Relaxed structures from a DFT study of these cases:
- the reaction O-H* + Ru(EtCp)2 → O-Ru(EtCp)* + EtCpH (Ru(EtCp)2 = bis(ethylcyclopentadienyl)ruthenium) at a full inhibitor layer of butylphosphonic acid (bound by BuPO3H2 + OH* → PC4H10O3* + H2O; 0.7 per nm²) on methylated amorphous SiO2 (a model of SiOCH), with 2.8 Si-CH3 and 1.4 OH per nm²
- the reaction [C4H9O3P]H* + Ru(EtCp)2 → [C4H9O3P]Ru(EtCp)* + EtCpH (Ru(EtCp)2 = bis(ethylcyclopentadienyl)ruthenium) at a full inhibitor layer of butylphosphonic acid (bound by BuPO3H2 + OH* → PC4H10O3* + H2O; 0.7 per nm²) on methylated amorphous SiO2 (a model of SiOCH), with 2.8 Si-CH3 and 1.4 OH per nm²
- bis(ethylcyclopentadienyl)ruthenium adsorbed on a full inhibitor layer of butylphosphonic acid (bound by BuPO3H2 + OH* → PC4H10O3* + H2O; 0.7 per nm²) on methylated amorphous SiO2 (a model of SiOCH), with 2.8 Si-CH3 and 1.4 OH per nm²

They can include metastable forms and reference structures, such as a clean host or a free molecule. Learned potentials proposed many of the starting structures, and made any amorphous part.

A slab (C22H47O58PRuSi29), relaxed in r2SCAN+rVV10 with the first 34 atoms held:
158
Lattice="12.0481 0 0 -0.1842 12.0409 0 0 0 30" pbc="T T F"
H 6.495 8.504 6
H 1.397 2.37 6.221
H 5.891 4.253 6.189
H 11.44 11.547 6.235
O 0.269 11.591 6.618
O 0.771 2.226 6.933
O 8.161 3.645 7.092
H 10.633 4.226 7.212
Si 6.606 3.958 7.436
Si 6.571 8.685 7.449
Si 0.771 0.764 7.654
O 7.192 10.182 7.744
H 2.94 4.14 7.884
Si 9.444 3.98 8.027
O 5.941 2.668 8.148
O 7.549 7.546 8.092
O 5.076 8.57 8.086
O 2.237 0.405 8.21
O 6.488 5.182 8.481
O 9.145 0.083 8.704
O 11.695 0.874 8.784
O 9.067 5.368 8.81
O 3.884 10.753 8.875
O 9.703 2.679 8.951
Si 7.654 6.183 8.968
Si 7.948 10.878 9.001
Si 3.326 0.06 9.346
Si 10.2 1.178 9.301
Si 4.285 9.267 9.312
O 8.806 9.659 9.647
O 2.968 8.441 9.835
O 6.863 11.426 10.101
O 5.329 9.28 10.562
O 2.308 11.819 10.685
Si 3.011 4.297 9.332
O 3.001 5.891 9.471
O 4.471 1.165 9.661
Si 5.361 2.517 9.664
O 4.383 3.749 9.988
O 1.807 3.585 10.156
O 7.304 6.469 10.511
Si 2.85 7.025 10.583
O 6.539 2.635 10.79
O 10.318 1.085 10.905
Si 9.207 9.488 11.216
O 1.408 6.797 11.292
O 11.729 3.248 11.537
O 10.682 10.03 11.506
O 4.142 7.028 11.578
Si 1.302 3.302 11.671
O 9.024 7.972 11.718
Si 7.089 11.474 11.714
Si 10.461 2.337 11.919
O 9.036 3.162 11.865
Si 7.685 7.088 11.945
Si 4.983 8.392 11.915
Si 7.568 2.426 12.022
Si 2.004 0.277 12.142
O 7.924 0.86 12.058
O 8.17 10.357 12.093
O 1.97 1.917 12.228
O 0.305 11.839 12.353
O 6.421 7.956 12.52
O 1.663 4.57 12.645
Si 1.131 6.119 12.745
O 5.859 11.285 12.744
Si 11.433 10.609 12.819
O 4.013 9.247 12.868
O 8.023 5.938 13.001
O 11.657 6.138 13.318
O 0.274 9.357 13.313
O 2.731 11.575 13.257
O 10.74 1.84 13.424
O 7.031 2.796 13.508
H 9.237 3.868 13.719
O 1.889 7.138 13.765
O 10.336 11.263 13.856
Si 3.36 10.249 13.965
Si 1.125 8.475 14.377
Si 5.939 11.288 14.408
Si 10.225 0.711 14.452
Si 8.496 5.737 14.547
O 9.177 4.251 14.605
H 8.251 10.386 14.632
O 8.691 1.035 14.786
O 6.146 0.782 14.907
Si 7.307 1.911 14.885
H 4.061 2.605 14.916
Si 11.277 6.468 14.906
H 7.004 9.176 14.901
O 2.347 9.385 14.879
O 9.685 6.79 14.954
O 4.525 10.721 14.959
H 2.573 3.529 15.111
C 7.275 10.219 15.079
H 2.154 1.075 15.399
H 6.207 5.416 15.369
O 0.026 7.835 15.39
H 11.594 4.115 15.466
C 3.289 2.888 15.634
H 6.783 7.065 15.554
C 7.07 6.017 15.656
O 0.493 11.042 15.749
O 11.043 0.909 15.858
C 11.803 5.06 15.968
C 2.6 1.657 16.21
H 0.825 5.121 16.18
H 2.739 6.501 16.218
H 7.347 10.376 16.158
H 3.753 3.489 16.421
C 7.197 2.8 16.483
H 6.286 3.395 16.555
H 5.004 7.878 16.577
P 11.748 11.897 16.646
H 3.34 0.997 16.676
H 8.058 3.432 16.679
H 7.287 5.838 16.71
H 0.814 2.716 16.762
H 11.273 5.056 16.922
C 3.331 6.506 17.121
C 1.529 2.035 17.229
H 7.145 2.029 17.256
C 4.553 7.222 17.306
H 10.702 10.139 17.255
H 0.821 9.154 17.42
H 3.109 10.526 17.408
H 7.225 8.438 17.537
O 10.686 11.069 17.514
C 0.76 0.856 17.838
H 1.996 2.592 18.048
H 11.015 7.797 18.196
C 3.043 5.811 18.338
C 1.454 9.3 18.279
C 2.684 10.031 18.269
H 1.428 0.168 18.366
H 2.189 5.178 18.522
H 0.094 6.492 18.534
H 6.177 9.486 18.494
H 0.02 1.207 18.563
C 5.037 6.973 18.633
C 6.911 8.679 18.554
Ru 3.094 7.957 18.713
C 11.422 7.17 18.994
H 7.787 9.046 19.092
H 7.048 6.643 19.23
C 6.314 7.46 19.246
C 4.092 6.101 19.266
H 10.598 6.585 19.406
C 1.253 8.756 19.589
C 3.252 9.943 19.579
H 4.183 10.384 19.901
C 0.058 7.997 20.074
H 4.167 5.727 20.277
H 6.133 7.678 20.303
C 2.374 9.154 20.387
H 11.387 8.71 20.5
H 0.366 7.347 20.897
H 2.525 8.898 21.426

A slab (C22H47O58PRuSi29), relaxed in r2SCAN+rVV10 with the first 34 atoms held:
158
Lattice="12.0481 0 0 -0.1842 12.0409 0 0 0 30" pbc="T T F"
H 6.495 8.504 6
H 1.397 2.37 6.221
H 5.891 4.253 6.189
H 11.44 11.547 6.236
O 0.269 11.591 6.618
O 0.771 2.226 6.933
O 8.161 3.645 7.092
H 10.633 4.226 7.212
Si 6.606 3.958 7.436
Si 6.571 8.685 7.449
Si 0.771 0.764 7.654
O 7.192 10.182 7.744
H 2.94 4.14 7.884
Si 9.444 3.98 8.027
O 5.941 2.668 8.148
O 7.549 7.546 8.092
O 5.076 8.57 8.086
O 2.237 0.405 8.21
O 6.488 5.182 8.481
O 9.145 0.083 8.704
O 11.695 0.874 8.784
O 9.067 5.368 8.81
O 3.884 10.753 8.875
O 9.703 2.679 8.951
Si 7.654 6.183 8.968
Si 7.948 10.878 9.001
Si 3.326 0.06 9.346
Si 10.2 1.178 9.301
Si 4.285 9.267 9.312
O 8.806 9.659 9.647
O 2.968 8.441 9.835
O 6.863 11.426 10.101
O 5.329 9.28 10.562
O 2.308 11.819 10.685
Si 3.012 4.296 9.328
O 3.003 5.889 9.473
O 4.473 1.164 9.661
Si 5.362 2.516 9.666
O 4.379 3.745 9.991
O 1.797 3.579 10.13
O 7.309 6.459 10.517
Si 2.841 7.025 10.579
O 6.533 2.634 10.801
O 10.314 1.082 10.905
Si 9.199 9.491 11.221
O 1.386 6.801 11.268
O 11.72 3.243 11.524
O 10.669 10.039 11.522
Si 1.291 3.298 11.644
O 4.125 7.032 11.585
O 9.019 7.973 11.719
Si 7.085 11.478 11.715
Si 10.456 2.333 11.92
O 9.036 3.164 11.864
Si 4.974 8.395 11.915
Si 7.572 2.423 12.027
Si 7.68 7.09 11.95
Si 1.997 0.282 12.135
O 7.932 0.859 12.056
O 8.157 10.352 12.099
O 1.967 1.922 12.208
O 0.298 11.848 12.341
O 6.412 7.954 12.516
O 1.652 4.573 12.607
Si 1.121 6.119 12.722
O 5.853 11.308 12.747
Si 11.435 10.618 12.826
O 4.012 9.26 12.865
O 8.013 5.961 13.032
O 2.725 11.585 13.249
O 11.66 6.116 13.327
O 0.29 9.368 13.301
O 10.741 1.837 13.424
O 7.054 2.787 13.521
H 9.211 3.894 13.742
O 1.899 7.139 13.724
O 10.366 11.267 13.891
Si 3.356 10.262 13.96
H 4.277 2.757 14.112
H 3.327 4.237 14.215
Si 1.14 8.469 14.348
Si 5.935 11.294 14.413
Si 10.249 0.716 14.477
O 9.157 4.274 14.629
Si 8.498 5.773 14.576
H 8.251 10.408 14.732
O 8.71 1.022 14.802
C 3.982 3.573 14.776
H 7.006 9.165 14.761
O 6.164 0.783 14.929
Si 7.331 1.905 14.9
Si 11.298 6.47 14.915
O 2.35 9.383 14.871
H 1.406 2.67 15.025
H 4.884 4.132 15.023
O 9.71 6.8 14.97
O 4.512 10.745 14.956
H 2.489 1.288 15.077
C 7.243 10.186 15.071
H 6.217 5.516 15.426
O 0.057 7.834 15.371
C 2.116 2.131 15.664
C 7.101 6.078 15.724
H 6.837 7.137 15.692
O 0.643 11.249 15.695
H 11.403 4.156 15.764
O 11.045 0.969 15.885
C 3.292 3.033 16.018
H 0.895 5.021 15.975
C 11.854 5.112 16.03
H 7.216 10.225 16.163
H 3.94 6.294 16.4
H 4.119 8.051 16.432
P 0.259 0.27 16.54
C 7.251 2.795 16.502
H 4.001 2.453 16.62
H 6.383 3.449 16.573
H 8.15 3.37 16.704
H 2.95 3.86 16.654
H 7.345 5.83 16.757
C 1.401 1.599 16.903
H 11.599 5.343 17.068
C 3.954 7.169 17.054
H 1.799 7.321 17.128
H 1.88 10.08 17.247
H 7.147 2.026 17.272
H 8.247 8.265 17.263
H 0.869 2.389 17.443
H 10.681 7.846 17.522
H 10.357 9.56 17.525
H 2.136 1.173 17.594
H 4.802 7.073 17.736
C 2.638 7.293 17.827
O 11.53 11.847 17.933
C 10.208 8.643 18.099
C 8.711 8.363 18.244
C 2.211 9.828 18.245
H -0.04 11.102 18.365
H 2.493 6.41 18.457
C 2.597 8.521 18.678
H 8.536 7.439 18.8
H 8.212 9.172 18.781
C 2.391 10.732 19.341
H 2.205 11.796 19.335
C 10.881 8.74 19.428
H 11.588 6.646 19.755
Ru 0.931 9.21 19.924
C 3.026 8.632 20.038
C 11.472 7.649 20.139
H 10.511 10.852 20.077
C 10.918 9.878 20.301
C 2.897 9.992 20.45
H 3.382 7.816 20.649
C 11.87 8.107 21.431
H 3.144 10.391 21.421
C 11.525 9.488 21.532
H 0.3 7.515 22.197
H 11.689 10.122 22.389

A slab (C8H29O58PSi29), relaxed in r2SCAN+rVV10 with the first 34 atoms held:
125
Lattice="12.0481 0 0 -0.1842 12.0409 0 0 0 25" pbc="T T F"
H 6.495 8.504 6
H 1.397 2.37 6.221
H 5.891 4.253 6.189
H 11.44 11.547 6.235
O 0.269 11.591 6.618
O 0.771 2.226 6.933
O 8.161 3.645 7.092
H 10.633 4.226 7.212
Si 6.606 3.958 7.436
Si 6.571 8.685 7.449
Si 0.771 0.764 7.654
O 7.192 10.182 7.744
H 2.94 4.14 7.884
Si 9.444 3.98 8.027
O 5.941 2.668 8.148
O 7.549 7.546 8.092
O 5.076 8.57 8.086
O 2.237 0.405 8.21
O 6.488 5.182 8.481
O 9.145 0.083 8.704
O 11.695 0.874 8.784
O 9.067 5.368 8.81
O 3.884 10.753 8.875
O 9.703 2.679 8.951
Si 7.654 6.183 8.968
Si 7.948 10.878 9.001
Si 3.326 0.06 9.347
Si 10.2 1.178 9.301
Si 4.285 9.267 9.312
O 8.806 9.659 9.647
O 2.968 8.441 9.835
O 6.863 11.426 10.101
O 5.329 9.28 10.562
O 2.308 11.819 10.685
Si 3.012 4.295 9.33
O 2.998 5.889 9.472
O 4.47 1.165 9.662
Si 5.362 2.516 9.665
O 4.383 3.748 9.99
O 1.804 3.576 10.143
O 7.311 6.456 10.518
Si 2.842 7.025 10.581
O 6.535 2.627 10.799
O 10.323 1.091 10.905
Si 9.204 9.484 11.216
O 1.395 6.802 11.281
O 11.724 3.261 11.534
O 10.68 10.026 11.501
O 4.133 7.027 11.578
Si 1.296 3.307 11.659
O 9.022 7.969 11.718
Si 7.092 11.474 11.714
Si 10.459 2.344 11.919
O 9.032 3.164 11.869
Si 4.976 8.391 11.912
Si 7.57 2.418 12.028
Si 7.683 7.087 11.951
Si 2 0.279 12.138
O 7.938 0.855 12.058
O 8.167 10.35 12.095
O 1.956 1.919 12.221
O 0.311 11.823 12.363
O 6.414 7.954 12.514
O 1.673 4.578 12.622
Si 1.137 6.128 12.742
O 5.86 11.298 12.743
Si 11.426 10.598 12.819
O 4.008 9.251 12.864
O 8.017 5.963 13.038
O 11.674 6.108 13.341
O 0.244 9.345 13.34
O 2.735 11.59 13.255
O 10.748 1.842 13.421
O 7.037 2.774 13.518
H 9.198 3.886 13.744
O 1.9 7.162 13.74
O 10.341 11.264 13.854
Si 3.359 10.255 13.958
Si 1.122 8.474 14.393
Si 5.946 11.277 14.408
Si 10.25 0.709 14.454
H 4.243 2.686 14.476
H 3.01 3.943 14.54
O 9.125 4.253 14.635
Si 8.496 5.764 14.583
H 7.047 9.154 14.693
H 8.266 10.418 14.741
O 8.722 1.033 14.809
O 6.179 0.761 14.934
Si 7.331 1.899 14.899
Si 11.31 6.438 14.934
O 2.324 9.424 14.876
O 9.72 6.769 14.985
O 4.522 10.731 14.951
C 3.766 3.421 15.129
C 7.257 10.163 15.052
H 1.329 2.273 15.293
H 2.492 0.957 15.356
H 4.519 4.156 15.417
H 6.198 5.56 15.401
O 0.07 7.791 15.416
H 11.43 4.095 15.682
C 7.097 6.084 15.727
H 6.878 7.154 15.729
O 11.094 0.915 15.838
C 2.05 1.766 15.945
H 0.897 4.975 15.983
C 11.854 5.044 16.009
O 0.278 10.834 16.012
H 7.207 10.155 16.144
C 3.142 2.751 16.344
C 7.224 2.793 16.497
H 6.366 3.461 16.535
P 0.045 0.025 16.691
H 8.127 3.355 16.722
H 7.324 5.791 16.753
H 3.91 2.224 16.922
H 2.716 3.51 17.011
H 11.56 5.217 17.047
C 1.319 1.184 17.155
H 7.082 2.031 17.268
H 0.852 1.976 17.749
H 2.011 0.647 17.811
H 10.88 10.871 18.125
O 11.118 11.803 18.055

A slab (C22H47O58PRuSi29), relaxed in r2SCAN+rVV10 with the first 34 atoms held:
158
Lattice="12.0481 0 0 -0.1842 12.0409 0 0 0 30" pbc="T T F"
H 6.495 8.504 6
H 1.397 2.37 6.221
H 5.891 4.253 6.189
H 11.44 11.547 6.235
O 0.269 11.591 6.618
O 0.771 2.226 6.933
O 8.161 3.645 7.092
H 10.633 4.226 7.212
Si 6.606 3.958 7.436
Si 6.571 8.685 7.449
Si 0.771 0.764 7.654
O 7.192 10.182 7.744
H 2.94 4.14 7.884
Si 9.444 3.98 8.027
O 5.941 2.668 8.148
O 7.549 7.546 8.092
O 5.076 8.57 8.086
O 2.237 0.405 8.21
O 6.488 5.182 8.481
O 9.145 0.083 8.704
O 11.695 0.874 8.784
O 9.067 5.368 8.81
O 3.884 10.753 8.875
O 9.703 2.679 8.951
Si 7.654 6.183 8.968
Si 7.948 10.878 9.001
Si 3.326 0.06 9.346
Si 10.2 1.178 9.301
Si 4.285 9.267 9.312
O 8.806 9.659 9.647
O 2.968 8.441 9.835
O 6.863 11.426 10.101
O 5.329 9.28 10.562
O 2.308 11.819 10.685
Si 3.023 4.293 9.318
O 3.078 5.892 9.43
O 4.481 1.153 9.658
Si 5.362 2.509 9.659
O 4.372 3.727 9.999
O 1.788 3.61 10.114
Si 2.88 7.01 10.542
O 7.34 6.366 10.56
O 6.549 2.642 10.762
O 10.367 1.108 10.904
O 1.422 6.756 11.205
Si 9.183 9.461 11.206
O 10.669 9.985 11.486
Si 1.336 3.305 11.643
O 11.765 3.285 11.583
O 4.139 7.033 11.579
O 9.015 7.934 11.639
O 9.068 3.201 11.725
Si 7.104 11.494 11.726
Si 10.47 2.384 11.905
Si 7.632 2.462 11.948
Si 4.998 8.386 11.917
O 7.958 0.882 12.007
Si 7.715 7.027 11.995
Si 1.971 0.284 12.121
O 8.163 10.345 12.098
O 1.983 1.91 12.162
O 0.288 11.795 12.302
O 6.431 7.932 12.499
O 1.812 4.56 12.59
Si 1.223 6.082 12.663
Si 11.41 10.583 12.781
O 5.91 11.34 12.824
O 4.059 9.218 12.944
O 8.087 6.087 13.25
O 2.702 11.532 13.184
O 11.767 6.018 13.258
O 10.679 1.859 13.417
O 7.138 2.848 13.439
O 0.193 9.326 13.376
O 1.958 7.176 13.641
H 10.045 8.288 13.894
Si 3.321 10.262 13.937
O 10.374 11.245 13.856
H 8.465 9.013 14.079
H 5.451 6.348 14.284
Si 1.093 8.382 14.336
Si 10.218 0.689 14.419
C 9.175 8.342 14.548
Si 5.851 11.447 14.484
O 8.662 0.923 14.726
Si 7.384 1.964 14.8
Si 8.569 6.604 14.781
O 6.098 0.97 14.921
Si 11.544 6.082 14.902
O 2.213 9.461 14.874
O 1.352 1.163 14.976
O 4.401 10.868 14.958
O 9.987 5.827 15.181
C 4.853 6.38 15.181
H 8.068 10.633 15.32
H 0.207 3.795 15.393
O 0.096 7.591 15.354
H 6.815 9.385 15.418
H 9.509 8.786 15.487
C 7.015 10.454 15.493
H 4.504 4.204 15.574
H 1.557 4.915 15.578
H 4.709 8.569 15.608
C 0.488 4.787 15.755
O 11.012 0.846 15.855
C 4.41 5.23 15.894
O 7.521 6.303 15.906
C 4.502 7.553 15.896
H 1.202 10.778 15.956
P 0.529 0.726 16.113
H 8.574 3.601 16.12
C 7.641 3.042 16.237
H 6.855 3.785 16.363
H 6.784 10.753 16.521
O 0.551 11.237 16.516
H 0.317 4.829 16.834
H 3.288 0.56 16.923
H 2.392 2.854 16.936
H 7.713 2.431 17.14
C 3.777 5.708 17.083
C 3.816 7.145 17.087
Ru 5.842 6.33 17.169
H 8.322 8.7 17.231
H 3.413 9.971 17.153
H 4.91 2.429 17.314
C 0.759 1.65 17.638
H 0.038 2.47 17.616
H 8.809 5.931 17.735
C 2.183 2.194 17.784
H 3.306 5.092 17.836
H 2.056 8.027 17.825
C 3.267 1.126 17.86
H 5.416 0.956 18.13
C 4.643 1.727 18.107
C 3.125 8.03 18.075
C 3.624 9.469 18.095
H 4.704 9.518 18.249
C 8.043 8.675 18.286
H 7.317 9.478 18.44
H 0.489 1 18.475
H 7.09 4.037 18.587
C 7 5.111 18.632
C 8.173 6.058 18.612
C 7.403 7.363 18.575
H 3.02 0.412 18.654
H 2.221 2.813 18.689
H 10.052 8.162 18.938
H 9.73 9.893 18.889
H 3.135 10.031 18.891
H 4.676 2.266 19.059
H 3.195 7.578 19.07
C 9.294 8.923 19.132
C 5.892 5.76 19.227
C 6.148 7.17 19.173
H 8.801 5.986 19.516
H 5.481 7.949 19.511
H 5.021 5.291 19.662
H 9.063 8.907 20.199

A slab (C15H37O58PRuSi29), relaxed in r2SCAN+rVV10 with the first 34 atoms held:
141
Lattice="12.0481 0 0 -0.1842 12.0409 0 0 0 30" pbc="T T F"
H 6.495 8.504 6
H 1.397 2.37 6.221
H 5.891 4.253 6.189
H 11.44 11.547 6.235
O 0.269 11.591 6.618
O 0.771 2.226 6.933
O 8.161 3.645 7.092
H 10.633 4.226 7.212
Si 6.606 3.958 7.436
Si 6.571 8.685 7.449
Si 0.771 0.764 7.654
O 7.192 10.182 7.744
H 2.94 4.14 7.884
Si 9.444 3.98 8.027
O 5.941 2.668 8.148
O 7.549 7.546 8.092
O 5.076 8.57 8.086
O 2.237 0.405 8.21
O 6.488 5.182 8.481
O 9.145 0.083 8.704
O 11.695 0.874 8.784
O 9.067 5.368 8.81
O 3.884 10.753 8.875
O 9.703 2.679 8.951
Si 7.654 6.183 8.968
Si 7.948 10.878 9.001
Si 3.326 0.06 9.346
Si 10.2 1.178 9.301
Si 4.285 9.267 9.312
O 8.806 9.659 9.647
O 2.968 8.441 9.835
O 6.863 11.426 10.101
O 5.329 9.28 10.562
O 2.308 11.819 10.685
Si 3.029 4.285 9.316
O 3.088 5.883 9.418
O 4.481 1.154 9.659
Si 5.366 2.508 9.662
O 4.38 3.729 10.005
O 1.803 3.575 10.101
O 7.332 6.39 10.539
Si 2.879 7.004 10.527
O 6.541 2.643 10.781
O 10.35 1.098 10.906
O 1.407 6.739 11.154
Si 9.181 9.478 11.212
O 10.657 10.022 11.501
Si 1.343 3.282 11.632
O 11.772 3.257 11.557
O 4.137 7.025 11.566
O 9.066 3.201 11.708
O 9.027 7.952 11.659
Si 7.09 11.498 11.731
Si 10.466 2.382 11.898
Si 5.01 8.37 11.915
Si 7.632 2.476 11.964
Si 7.73 7.026 11.969
Si 1.975 0.265 12.132
O 7.929 0.89 12.05
O 8.147 10.348 12.101
O 1.997 1.898 12.181
O 0.282 11.812 12.339
O 6.44 7.903 12.495
O 1.805 4.558 12.552
Si 1.196 6.074 12.615
Si 11.37 10.622 12.815
O 5.89 11.332 12.821
O 4.086 9.183 12.97
O 8.148 5.995 13.123
H 4.542 4.369 13.157
O 11.747 5.979 13.211
O 2.699 11.482 13.179
O 10.661 1.89 13.421
O 0.123 9.361 13.439
O 7.165 2.914 13.458
O 1.907 7.198 13.572
O 10.296 11.301 13.846
Si 3.329 10.224 13.955
C 4.328 4.581 14.195
H 9.903 8.351 14.201
H 8.213 8.814 14.197
H 4.499 6.824 14.297
Si 1.051 8.372 14.325
Si 10.175 0.744 14.439
Si 5.835 11.467 14.482
Si 8.552 6.402 14.692
C 8.948 8.204 14.709
O 8.638 1.049 14.794
Si 7.312 2.028 14.829
C 4.329 5.887 14.8
O 6.048 1.008 14.867
Si 11.55 6.017 14.861
O 2.218 9.405 14.87
H 3.945 2.539 15.049
O 4.401 10.861 14.966
O 1.4 1.093 15.09
O 9.995 5.72 15.118
C 4.026 3.606 15.2
H 8.09 10.641 15.179
O 0.068 7.535 15.319
H 0.238 3.736 15.35
C 7.059 10.565 15.502
H 1.57 4.871 15.556
H 6.787 9.515 15.584
C 0.5 4.733 15.713
Ru 5.819 4.717 15.65
O 7.448 5.858 15.683
H 9.065 8.573 15.728
O 11 0.877 15.856
H 1.123 10.624 15.901
P 0.488 0.573 16.12
H 4.679 8.458 16.07
C 4.071 5.716 16.205
O 0.31 11.025 16.255
C 7.502 2.991 16.398
H 8.347 3.681 16.387
C 3.892 4.301 16.432
H 6.981 11.003 16.502
H 0.311 4.773 16.789
H 6.606 3.473 16.889
H 5.936 7.614 16.98
C 4.9 7.957 17.013
H 2.826 11.703 17.008
H 7.71 2.21 17.141
C 3.96 6.781 17.242
H 2.656 2.093 17.31
H 2.918 7.134 17.257
H 3.717 3.861 17.402
H 4.961 1.095 17.501
C 0.769 1.218 17.77
H 0.257 2.182 17.825
H 4.795 8.701 17.805
C 3.098 0.119 17.998
C 2.263 1.394 18.051
H 4.144 6.332 18.223
H 4.982 11.531 18.203
C 4.572 0.404 18.254
H 0.289 0.547 18.488
H 2.532 11.431 18.72
H 2.382 1.864 19.034
H 4.726 0.853 19.239

A slab (C22H47O58PRuSi29), relaxed in r2SCAN+rVV10 with the first 34 atoms held:
158
Lattice="12.0481 0 0 -0.1842 12.0409 0 0 0 30" pbc="T T F"
H 6.495 8.504 6
H 1.397 2.37 6.221
H 5.891 4.253 6.189
H 11.44 11.547 6.236
O 0.269 11.591 6.618
O 0.771 2.226 6.933
O 8.161 3.645 7.092
H 10.633 4.226 7.212
Si 6.606 3.958 7.436
Si 6.571 8.685 7.449
Si 0.771 0.764 7.654
O 7.192 10.182 7.744
H 2.94 4.14 7.884
Si 9.444 3.98 8.027
O 5.941 2.668 8.148
O 7.549 7.546 8.092
O 5.076 8.57 8.086
O 2.237 0.405 8.21
O 6.488 5.182 8.481
O 9.145 0.083 8.704
O 11.695 0.874 8.784
O 9.067 5.368 8.81
O 3.884 10.753 8.875
O 9.703 2.679 8.951
Si 7.654 6.183 8.968
Si 7.948 10.878 9.001
Si 3.326 0.06 9.346
Si 10.2 1.178 9.301
Si 4.285 9.267 9.312
O 8.806 9.659 9.647
O 2.968 8.441 9.835
O 6.863 11.426 10.101
O 5.329 9.28 10.562
O 2.308 11.819 10.685
Si 3.016 4.299 9.331
O 3.016 5.894 9.47
O 4.475 1.163 9.663
Si 5.371 2.514 9.676
O 4.383 3.743 9.99
O 1.798 3.609 10.153
O 7.3 6.471 10.512
Si 2.852 7.024 10.581
O 6.527 2.627 10.833
O 10.321 1.08 10.901
Si 9.206 9.478 11.208
O 1.41 6.796 11.291
O 10.688 10.024 11.448
O 11.72 3.253 11.54
O 4.136 7.034 11.587
Si 1.289 3.319 11.665
O 9.023 7.965 11.719
Si 7.095 11.461 11.718
Si 10.465 2.319 11.932
O 9.04 3.146 11.881
Si 7.674 7.093 11.948
Si 4.972 8.402 11.917
Si 2.005 0.305 12.128
O 7.935 0.84 12.058
Si 7.577 2.403 12.059
O 8.182 10.346 12.095
O 1.971 1.939 12.213
O 0.314 11.845 12.315
O 6.411 7.969 12.518
O 1.662 4.578 12.65
Si 1.144 6.127 12.75
Si 11.449 10.6 12.749
O 5.876 11.261 12.763
O 3.979 9.254 12.863
O 7.993 5.953 13.019
O 0.321 9.355 13.21
O 11.675 6.156 13.334
O 2.739 11.632 13.257
O 10.77 1.788 13.411
O 7.103 2.73 13.577
H 9.225 3.884 13.706
O 1.923 7.161 13.754
Si 3.358 10.293 13.941
O 10.413 11.199 13.854
Si 1.131 8.493 14.311
Si 5.974 11.235 14.431
Si 10.346 0.653 14.486
O 9.23 4.292 14.582
Si 8.499 5.752 14.555
H 3.143 3.722 14.697
H 8.263 10.312 14.726
O 8.801 0.937 14.821
H 7.012 9.073 14.774
Si 7.429 1.826 14.946
Si 11.27 6.523 14.907
O 9.675 6.828 14.947
O 2.262 9.507 14.86
O 6.252 0.709 14.969
O 4.521 10.721 14.953
H 4.201 2.38 15.134
C 7.258 10.092 15.077
H 6.237 5.347 15.336
O 0.021 7.909 15.333
H 1.296 2.354 15.536
C 3.757 3.308 15.501
O 11.326 0.822 15.741
H 4.567 4.014 15.695
C 7.07 5.956 15.691
H 6.744 6.999 15.694
H 11.419 4.229 15.766
H 0.876 5.135 16.025
C 11.833 5.197 16.047
H 7.251 10.138 16.17
H 2.199 1.075 16.306
C 1.784 2.076 16.476
C 7.396 2.707 16.549
H 4.117 8.283 16.587
C 2.919 3.058 16.747
H 6.468 3.256 16.706
H 8.248 3.368 16.678
H 7.296 5.669 16.717
H 3.733 6.577 16.854
H 2.37 10.7 16.862
H 2.497 4.004 17.109
H 11.536 5.415 17.076
H 1.683 7.957 17.154
H 7.478 1.93 17.313
C 3.8 7.555 17.336
H 10.502 9.1 17.256
P 11.469 0.806 17.35
H 8.668 7.465 17.421
C 0.726 2.041 17.577
H 3.553 2.684 17.561
H 0.229 3.011 17.647
O 11.836 11.446 17.624
C 2.447 7.958 17.933
C 2.511 10.561 17.921
O 10.205 1.222 17.994
H 4.573 7.503 18.106
H 11.072 7.67 18.102
C 10.392 8.523 18.18
C 8.943 8.044 18.302
H 8.26 8.892 18.372
H 1.167 1.85 18.56
C 2.497 9.309 18.572
H 2.911 0.625 18.684
H 2.133 7.22 18.678
H 9.772 11.275 18.844
C 2.644 11.613 18.894
H 8.8 7.422 19.189
C 10.796 9.389 19.319
Ru 0.757 10.545 19.296
C 10.059 10.658 19.691
C 2.584 9.589 19.979
C 2.699 11.003 20.172
H 9.148 10.429 20.268
C 11.653 9.05 20.378
H 0.078 8.089 20.535
C 11.128 11.279 20.56
H 2.592 8.842 20.76
H 11.259 0.245 20.95
H 2.811 11.513 21.117
C 11.86 10.232 21.175
H 0.42 10.293 22.066
